Relaxed structures from a DFT study of these cases:
- solid CH3NOSi (SMILES O=C=N[SiH3]); molecular crystal, 4 formula units per primitive cell
- gaseous CH3NOSi (SMILES O=C=N[SiH3]); 4 formula units per primitive cell

They can include metastable forms, forms that only their symmetry keeps from distorting, and reference structures, such as a clean host or a free molecule. Many lattices were held, and may come from another functional.

The crystal (CH3NOSi), relaxed in rev-vdW-DF2 with the lattice free:
{"group": "Pnma", "cell": {"a": 7.908, "b": 6.387, "c": 7.004}, "sites": [["C", "4c", 0.0011, 0.25, 0.8961], ["H", "4c", 0.2113, 0.25, 0.3763], ["H", "8d", 0.1322, 0.5574, 0.6291], ["N", "4c", 0.0867, 0.25, 0.0379], ["O", "4c", 0.0916, 0.75, 0.2375], ["Si", "4c", 0.2293, 0.75, 0.6747]]}

A free molecule (1 C, 3 H, 1 N, 1 O and 1 Si atoms), relaxed in rev-vdW-DF2:
7
pbc="F F F"
H -1.735 -1.228 -0.045
H 0.328 -1.665 1.18
H -1.008 0.31 1.705
O 1.662 1.834 -1.766
C 0.997 1.074 -1.147
N 0.316 0.284 -0.55
Si -0.56 -0.609 0.623

A free molecule (1 C, 3 H, 1 N, 1 O and 1 Si atoms), relaxed in rev-vdW-DF2:
7
pbc="F F F"
H 0.169 1.601 1.237
H -1.323 1.38 -0.683
H -1.688 0.02 1.31
O 1.99 -1.873 -1.331
C 1.178 -1.214 -0.776
N 0.34 -0.575 -0.198
Si -0.665 0.66 0.441
